Relaxed point defects in ZnHfN2 (P3m1)

Each is one defect in a periodic cell, named by the atoms that it adds and removes. Nearby atoms may have rearranged, and its site needn't be the most stable one. Unless it was free, the lattice is the bulk crystal's, which may come from another functional.

One interstitial Si atom (Hf18N36SiZn18, charge +2), loosely relaxed in r2SCAN:
73
Lattice="9.7379 0 0 4.869 8.4333 0 0 0 10.5617" pbc="T T T"
Zn 9.683 5.589 0.045
Zn 12.982 5.681 0.067
Zn 11.419 8.388 0.071
N 1.62 0.934 0.964
N 4.844 0.911 1.027
N 3.211 3.736 1.021
N 6.491 3.747 1.01
N 9.744 3.731 1.041
N 8.108 6.567 1.039
N 8.123 0.903 1.08
N 4.842 6.58 1.072
N 11.316 6.536 1.164
Hf 3.308 1.91 2.164
Hf 9.662 1.89 2.163
Hf 6.463 7.419 2.158
Hf 11.331 4.71 2.349
Hf 6.468 1.86 2.369
Hf 4.85 4.671 2.372
Hf 8.08 4.662 2.436
Hf 9.735 7.464 2.358
Hf 12.965 7.482 2.684
N 4.844 2.798 3.302
N 8.123 2.778 3.332
N 6.47 5.641 3.331
N 6.376 0.043 3.357
N 3.222 5.499 3.35
N 9.719 5.611 3.381
N 3.046 0.124 3.476
N 0.282 0.155 3.477
N 1.632 2.563 3.477
Si 1.638 0.938 4.253
Zn 4.913 2.836 5.241
Zn 13.963 8.063 5.161
Zn 8.116 2.819 5.269
Zn 11.401 3.281 5.307
Zn 6.502 5.616 5.268
Zn 9.757 5.635 5.326
Zn 12.964 5.756 5.293
Zn 8.555 8.231 5.306
Zn 11.471 8.361 5.295
N 1.726 1.001 5.988
N 4.959 0.951 6.317
N 3.296 3.83 6.314
N 6.514 3.764 6.316
N 9.741 3.791 6.328
N 8.148 6.545 6.326
N 8.124 1.004 6.384
N 4.924 6.537 6.383
N 11.324 6.547 6.443
Hf 3.273 1.889 7.573
Hf 6.497 1.865 7.639
Hf 9.702 1.89 7.607
Hf 4.863 4.696 7.636
Hf 8.118 4.686 7.64
Hf 6.486 7.455 7.599
Hf 11.367 4.715 7.761
Hf 9.771 7.487 7.769
Hf 12.987 7.497 7.753
N 0.051 0.032 8.584
N 3.227 0.042 8.556
N 1.651 2.78 8.556
N 4.859 2.808 8.591
N 8.149 2.819 8.617
N 6.515 5.651 8.616
N 6.515 0.019 8.705
N 3.269 5.633 8.701
N 9.731 5.621 8.7
Zn 3.235 0.009 10.473
Zn 1.625 2.788 10.472
Zn 4.91 2.833 10.498
Zn 8.064 2.851 10.523
Zn 6.508 5.552 10.521
Zn 14.554 8.401 10.506

One interstitial Si atom (Hf18N36SiZn18, charge +4), loosely relaxed in r2SCAN:
73
Lattice="9.7379 0 0 4.869 8.4333 0 0 0 10.5617" pbc="T T T"
Zn 4.787 2.854 0.045
Zn 11.378 8.426 0.01
Zn 14.583 8.424 0.012
Zn 1.686 2.85 0.054
Zn 12.977 5.655 0.055
Si 3.255 0.202 0.181
N 1.825 0.943 0.944
N 4.69 0.953 0.937
N 8.122 6.991 0.953
N 8.118 0.985 1.057
N 3.247 3.815 1.141
N 6.481 3.777 1.064
N 9.755 3.774 1.069
N 4.851 6.609 1.089
N 11.385 6.611 1.093
Hf 6.485 1.912 2.364
Hf 9.7 1.913 2.377
Hf 8.097 4.667 2.369
Hf 12.971 7.532 2.414
Hf 4.832 4.708 2.492
Hf 11.365 4.707 2.489
Hf 6.472 7.517 2.45
Hf 9.731 7.511 2.458
Hf 3.23 1.934 2.553
N 6.477 0.069 3.349
N 8.103 2.854 3.33
N 6.527 5.66 3.343
N 9.692 5.658 3.349
N 3.242 0.034 3.41
N 9.743 0.067 3.351
N 4.897 2.83 3.409
N 11.321 2.829 3.409
N 12.977 5.676 3.431
Zn 3.246 0.051 5.331
Zn 6.515 0.074 5.288
Zn 9.716 0.073 5.289
Zn 8.113 2.781 5.275
Zn 6.49 5.676 5.277
Zn 9.739 5.671 5.284
Zn 4.878 2.826 5.35
Zn 11.354 2.829 5.351
Zn 12.982 5.684 5.354
N 8.118 0.976 6.339
N 6.493 3.795 6.325
N 9.74 3.792 6.328
N 1.651 0.971 6.411
N 4.848 0.97 6.411
N 3.246 3.784 6.407
N 4.893 6.614 6.363
N 8.116 6.627 6.375
N 11.341 6.617 6.369
Hf 8.106 4.64 7.502
Hf 6.415 7.543 7.589
Hf 9.794 7.543 7.59
Hf 3.237 1.933 7.743
Hf 6.486 1.904 7.716
Hf 9.728 1.904 7.718
Hf 4.842 4.705 7.677
Hf 11.358 4.706 7.685
Hf 12.977 7.536 7.705
N 8.112 2.871 8.631
N 6.487 0.036 8.651
N 9.737 0.035 8.654
N 4.872 2.868 8.676
N 11.356 2.865 8.683
N 6.521 5.66 8.684
N 9.702 5.662 8.689
N 12.981 5.657 8.672
N 3.249 0.022 8.981
Zn 8.107 6.384 9.658
Zn 5.977 5.397 10.528
Zn 10.231 5.407 10.541
Zn 8.111 2.835 10.551

One interstitial Si atom (Hf18N36SiZn18), loosely relaxed in r2SCAN:
73
Lattice="9.7379 0 0 4.869 8.4333 0 0 0 10.5617" pbc="T T T"
Zn 12.958 5.583 0.061
Zn 9.825 5.667 0.083
Zn 11.321 8.426 0.06
N 1.636 0.947 0.935
N 8.146 0.948 0.993
N 9.785 3.739 1.02
N 6.504 3.76 0.96
N 4.892 6.585 0.988
N 8.134 6.603 1.018
N 4.864 0.933 1.069
N 3.231 3.746 1.062
N 11.41 6.593 1.133
Hf 3.299 1.91 2.145
Hf 9.687 1.924 2.149
Hf 6.512 7.43 2.15
Hf 8.122 4.693 2.279
Hf 12.958 7.478 2.286
Hf 6.519 1.888 2.379
Hf 4.893 4.687 2.368
Hf 11.387 4.668 2.618
Hf 9.731 7.519 2.621
N 9.683 5.587 3.234
N 6.635 0.085 3.337
N 4.854 2.802 3.319
N 8.154 2.833 3.288
N 6.519 5.644 3.284
N 3.385 5.702 3.323
N 0.208 0.118 3.47
N 2.959 0.149 3.466
N 1.611 2.484 3.474
Si 1.608 0.924 4.283
Zn 11.307 3.61 5.115
Zn 8.787 7.992 5.115
Zn 8.086 2.83 5.229
Zn 6.489 5.593 5.227
Zn 9.968 5.754 5.185
Zn 4.868 2.812 5.257
Zn 12.862 5.559 5.26
Zn 14.156 8.17 5.286
Zn 11.263 8.387 5.273
N 1.538 0.877 6.008
N 8.038 0.934 6.3
N 6.475 3.741 6.294
N 4.823 6.493 6.295
N 4.874 0.974 6.374
N 3.282 3.73 6.377
N 9.671 3.746 6.359
N 8.084 6.505 6.361
N 11.409 6.597 6.496
Hf 9.693 1.881 7.542
Hf 6.476 7.459 7.543
Hf 3.255 1.878 7.556
Hf 6.467 1.852 7.633
Hf 4.836 4.679 7.626
Hf 8.108 4.681 7.609
Hf 11.329 4.677 7.731
Hf 9.719 7.468 7.738
Hf 12.935 7.461 7.77
N 0.026 0.018 8.531
N 3.188 0.009 8.559
N 1.6 2.76 8.556
N 4.833 2.793 8.607
N 8.116 2.786 8.579
N 6.47 5.635 8.574
N 6.467 0.01 8.698
N 3.239 5.591 8.698
N 9.717 5.608 8.693
Zn 0.037 0.015 10.443
Zn 4.943 2.832 10.511
Zn 8.082 2.819 10.484
Zn 11.358 2.852 10.48
Zn 6.478 5.596 10.48
Zn 8.151 8.402 10.482

One interstitial Si atom (Hf18N36SiZn18, charge +1, atomic moments summing to 0.7 μB), loosely relaxed in r2SCAN:
73
Lattice="9.7379 0 0 4.869 8.4333 0 0 0 10.5617" pbc="T T T"
Zn 6.497 0.034 0.038
Zn 9.801 5.61 0.057
Zn 12.931 5.606 0.054
N 1.627 0.948 0.94
N 4.856 0.946 1.03
N 8.131 0.95 1.028
N 6.499 3.764 0.974
N 4.86 6.582 0.983
N 8.126 6.579 0.982
N 3.213 3.76 1.06
N 9.785 3.759 1.053
N 11.368 6.608 1.117
Hf 3.3 1.934 2.144
Hf 9.681 1.934 2.15
Hf 6.483 7.441 2.163
Hf 4.872 4.706 2.337
Hf 8.103 4.7 2.323
Hf 12.953 7.496 2.349
Hf 6.486 1.895 2.413
Hf 9.745 7.505 2.359
Hf 11.348 4.702 2.653
N 4.837 2.832 3.307
N 8.146 2.83 3.305
N 3.357 5.707 3.332
N 6.5 5.659 3.286
N 9.633 5.703 3.321
N 6.494 0.061 3.369
N 0.218 0.131 3.48
N 3.028 0.132 3.477
N 1.622 2.487 3.468
Si 1.623 0.924 4.256
Zn 11.366 3.574 5.129
Zn 4.891 2.817 5.239
Zn 8.105 2.815 5.238
Zn 6.496 5.58 5.221
Zn 6.501 0.007 5.295
Zn 9.905 5.591 5.255
Zn 12.844 5.583 5.265
Zn 8.562 8.139 5.262
Zn 14.166 8.14 5.27
N 1.63 0.842 5.988
N 4.908 0.932 6.312
N 8.086 0.936 6.312
N 6.497 3.732 6.289
N 4.842 6.489 6.305
N 8.162 6.487 6.307
N 3.305 3.723 6.374
N 9.687 3.717 6.373
N 11.373 6.634 6.432
Hf 3.265 1.868 7.561
Hf 6.482 1.858 7.627
Hf 9.701 1.873 7.569
Hf 4.857 4.664 7.62
Hf 8.115 4.664 7.616
Hf 6.484 7.447 7.551
Hf 11.347 4.659 7.723
Hf 9.748 7.454 7.746
Hf 12.956 7.451 7.754
N 4.913 8.432 8.541
N 8.073 8.431 8.541
N 1.628 2.753 8.559
N 4.848 2.772 8.595
N 8.13 2.773 8.594
N 6.492 5.632 8.568
N 6.491 0.008 8.682
N 3.246 5.584 8.678
N 9.735 5.59 8.678
Zn 4.943 2.834 10.505
Zn 8.057 2.834 10.504
Zn 11.363 2.867 10.49
Zn 6.494 5.6 10.484
Zn 4.884 8.426 10.464
Zn 8.095 8.416 10.463

One interstitial Si atom (Hf18N36SiZn18, charge +3, atomic moments summing to 0.7 μB), loosely relaxed in r2SCAN:
73
Lattice="9.7379 0 0 4.869 8.4333 0 0 0 10.5617" pbc="T T T"
Zn 4.79 2.851 0.042
Zn 11.384 8.428 0.007
Zn 14.593 8.419 0.007
Zn 1.695 2.844 0.051
Zn 12.991 5.654 0.054
Si 3.26 0.201 0.192
N 1.826 0.947 0.953
N 4.691 0.959 0.951
N 8.128 7.003 0.977
N 8.12 0.986 1.05
N 6.476 3.765 1.064
N 9.754 3.776 1.066
N 4.857 6.612 1.092
N 11.385 6.611 1.092
N 3.244 3.813 1.154
Hf 8.094 4.677 2.348
Hf 6.488 1.918 2.359
Hf 9.692 1.919 2.374
Hf 12.967 7.541 2.409
Hf 4.832 4.709 2.491
Hf 11.363 4.711 2.487
Hf 6.474 7.52 2.453
Hf 9.727 7.515 2.465
Hf 3.226 1.943 2.558
N 6.478 0.072 3.349
N 9.742 0.071 3.349
N 8.103 2.866 3.327
N 6.526 5.66 3.345
N 9.688 5.658 3.35
N 3.241 0.041 3.419
N 4.899 2.832 3.41
N 11.312 2.834 3.409
N 12.978 5.681 3.427
Zn 3.245 0.061 5.345
Zn 6.514 0.069 5.291
Zn 9.724 0.068 5.291
Zn 8.113 2.785 5.273
Zn 6.474 5.674 5.285
Zn 9.748 5.677 5.287
Zn 4.873 2.831 5.357
Zn 11.359 2.827 5.354
Zn 12.989 5.675 5.357
N 8.12 0.978 6.324
N 6.488 3.797 6.323
N 9.743 3.797 6.326
N 1.639 0.975 6.395
N 4.856 0.97 6.402
N 3.243 3.785 6.384
N 4.885 6.618 6.356
N 8.115 6.626 6.373
N 11.339 6.62 6.354
Hf 8.102 4.646 7.494
Hf 6.429 7.546 7.599
Hf 9.781 7.549 7.603
Hf 6.479 1.899 7.708
Hf 9.729 1.898 7.701
Hf 4.832 4.705 7.699
Hf 11.364 4.707 7.677
Hf 12.972 7.536 7.689
Hf 3.229 1.926 7.754
N 8.117 2.872 8.62
N 6.488 0.032 8.652
N 9.741 0.034 8.654
N 4.883 2.851 8.679
N 11.349 2.864 8.686
N 6.53 5.66 8.689
N 9.704 5.661 8.691
N 12.975 5.668 8.674
N 3.256 0.014 9.009
Zn 8.101 6.349 9.691
Zn 8.113 2.828 10.534
Zn 5.955 5.364 10.514
Zn 10.252 5.398 10.527
